Relaxed structures: Pnma NdScO3(001) on P-4m2 AlGaAs2(112) [zincblende (110)]

1 cell of NdScO3(001) on 1 of AlGaAs2(112), with [100] along [1-10]; the film is strained by +0.0% and −2.5% in the plane and +1.1% along its normal. The learned potential PET-MAD placed the film on the substrate, for up to three pairs of terminations. DFT then relaxed up to 6 Å on each side of the interface, with the rest of the substrate held and the rest of the film rigid, and the same atoms of each slab alone.

The interface (11 Al, 22 As, 11 Ga, 14 Nd, 42 O and 14 Sc atoms), relaxed in r2SCAN+rVV10:
114
Lattice="5.6511 0 0 0 8.0066 0 0 0 56" pbc="T T F"
As 4.044 1.961 7.611
As 4.072 5.956 7.62
Ga 5.232 3.949 8.296
Al 5.232 7.971 8.285
Al 2.84 5.964 9.744
Ga 2.84 1.949 9.769
As 1.424 3.96 9.869
As 1.417 7.957 9.855
As 4.22 1.963 11.836
As 4.205 5.951 11.817
Al 5.641 3.962 11.865
Ga 5.63 7.954 11.863
Al 2.825 1.95 13.845
As 1.413 3.95 13.843
Ga 2.825 5.953 13.845
As 1.413 7.957 13.847
As 4.238 1.955 15.845
Ga 0 3.959 15.847
As 4.238 5.963 15.849
Al 0 7.962 15.847
Ga 2.825 1.965 17.848
Al 2.825 5.968 17.848
As 1.413 7.968 17.846
As 1.413 3.969 17.851
Al 0 3.974 19.85
As 4.238 5.973 19.848
Ga 0 7.977 19.85
As 4.238 1.974 19.852
As 1.413 3.979 21.85
Al 2.825 1.98 21.852
Ga 2.825 5.983 21.852
As 1.413 7.987 21.854
Ga 5.644 3.984 23.847
Al 5.649 7.971 23.848
As 4.242 1.972 23.859
As 4.222 5.981 23.866
Ga 2.803 1.983 25.846
As 1.403 3.974 25.845
As 1.426 7.973 25.835
Al 2.838 5.961 25.898
Ga 5.54 8.003 27.718
Al 5.592 3.937 27.794
As 4.164 5.958 27.933
As 4.036 1.98 27.957
O 0.796 3.885 29.343
O 0.8 0.037 29.384
Sc 2.587 3.97 30.416
Sc 2.588 7.96 30.399
Nd 5.58 1.944 30.566
Nd 0.049 5.977 30.592
O 2.376 5.965 30.58
O 2.325 1.963 30.959
O 4.345 4.147 31.421
O 4.348 7.79 31.422
O 1.441 4.212 32.207
O 1.442 7.719 32.211
O 5.513 1.962 32.856
Nd 2.713 5.967 33.133
Nd 2.23 1.961 33.313
Sc 5.313 3.945 33.285
Sc 5.315 7.985 33.29
O 5.099 5.965 33.699
O 3.608 0.372 34.368
O 3.609 3.55 34.367
O 0.759 0.31 34.991
O 0.76 3.612 34.987
O 2.296 5.965 35.511
Nd 5.059 1.963 36.029
Sc 2.503 3.965 36.07
Nd 5.599 5.966 36.113
Sc 2.504 7.965 36.069
O 2.711 1.962 36.629
O 4.25 4.311 37.149
O 4.246 7.617 37.153
O 1.423 4.315 37.804
O 1.42 7.614 37.802
O 5.538 1.962 38.326
Nd 2.775 5.966 38.843
Nd 2.235 1.963 38.926
Sc 5.329 3.964 38.885
Sc 5.33 7.966 38.887
O 5.122 5.965 39.445
O 3.585 0.31 39.965
O 3.583 3.615 39.966
O 0.759 0.31 40.621
O 0.76 3.612 40.617
O 2.296 5.965 41.14
Nd 5.059 1.963 41.66
Sc 2.503 3.965 41.7
Nd 5.599 5.966 41.743
Sc 2.504 7.965 41.699
O 2.711 1.962 42.259
O 4.25 4.311 42.779
O 4.246 7.617 42.784
O 1.403 4.394 43.416
O 1.401 7.537 43.415
O 5.53 1.964 44.005
Sc 5.356 3.956 44.54
Sc 5.356 7.977 44.54
Nd 2.289 1.963 44.583
Nd 2.684 5.969 44.608
O 5.109 5.967 45.085
O 3.611 0.293 45.643
O 3.616 3.624 45.647
O 0.914 0.286 46.208
O 0.918 3.637 46.205
O 2.337 5.969 47.255
Sc 2.727 0.05 47.398
Sc 2.727 3.881 47.397
Nd 5.471 5.972 47.408
Nd 5.497 1.968 47.599
O 2.229 1.965 48.012
O 4.531 4.05 48.289
O 4.529 7.885 48.291

The strained slab of Pnma NdScO3(001) alone (14 Nd, 42 O and 14 Sc atoms), relaxed in r2SCAN+rVV10:
70
Lattice="5.6511 0 0 0 8.0066 0 0 0 32" pbc="T T F"
O 0.444 0.049 6.704
O 0.444 3.868 6.703
O 2.784 5.962 6.892
Nd 5.091 5.962 7.319
Nd 5.125 1.958 7.558
Sc 2.255 4.056 7.557
Sc 2.255 7.867 7.558
O 2.693 1.958 7.763
O 4.077 4.332 8.733
O 4.076 7.59 8.734
O 1.407 4.339 9.313
O 1.407 7.583 9.314
O 5.578 1.958 9.784
Nd 2.286 1.959 10.333
Nd 2.764 5.961 10.328
Sc 5.308 3.978 10.379
Sc 5.308 7.944 10.38
O 5.092 5.961 10.957
O 3.614 0.431 11.48
O 3.614 3.485 11.48
O 0.76 0.306 12.105
O 0.762 3.608 12.101
O 2.297 5.961 12.625
Nd 5.061 1.958 13.144
Sc 2.505 3.96 13.185
Nd 5.601 5.962 13.227
Sc 2.505 7.961 13.184
O 2.713 1.957 13.743
O 4.251 4.307 14.263
O 4.248 7.612 14.268
O 1.425 4.31 14.918
O 1.421 7.609 14.916
O 5.54 1.957 15.44
Nd 2.236 1.959 16.04
Sc 5.331 3.959 15.999
Nd 2.776 5.961 15.958
Sc 5.331 7.961 16.001
O 5.123 5.96 16.559
O 3.586 0.305 17.08
O 3.585 3.611 17.081
O 0.76 0.306 17.735
O 0.762 3.608 17.731
O 2.297 5.961 18.255
Nd 5.061 1.958 18.774
Sc 2.505 3.96 18.815
Sc 2.505 7.961 18.814
Nd 5.601 5.962 18.857
O 2.713 1.957 19.373
O 4.251 4.307 19.893
O 4.248 7.612 19.898
O 1.405 4.389 20.53
O 1.403 7.532 20.529
O 5.532 1.959 21.119
Nd 2.291 1.959 21.697
Sc 5.357 3.951 21.654
Nd 2.685 5.965 21.722
Sc 5.357 7.973 21.654
O 5.11 5.962 22.199
O 3.613 0.288 22.758
O 3.617 3.62 22.762
O 0.915 0.282 23.322
O 0.919 3.632 23.319
O 2.338 5.964 24.369
Sc 2.728 0.045 24.512
Sc 2.728 3.877 24.511
Nd 5.473 5.968 24.523
Nd 5.498 1.964 24.714
O 2.231 1.961 25.126
O 4.532 4.046 25.404
O 4.53 7.881 25.405
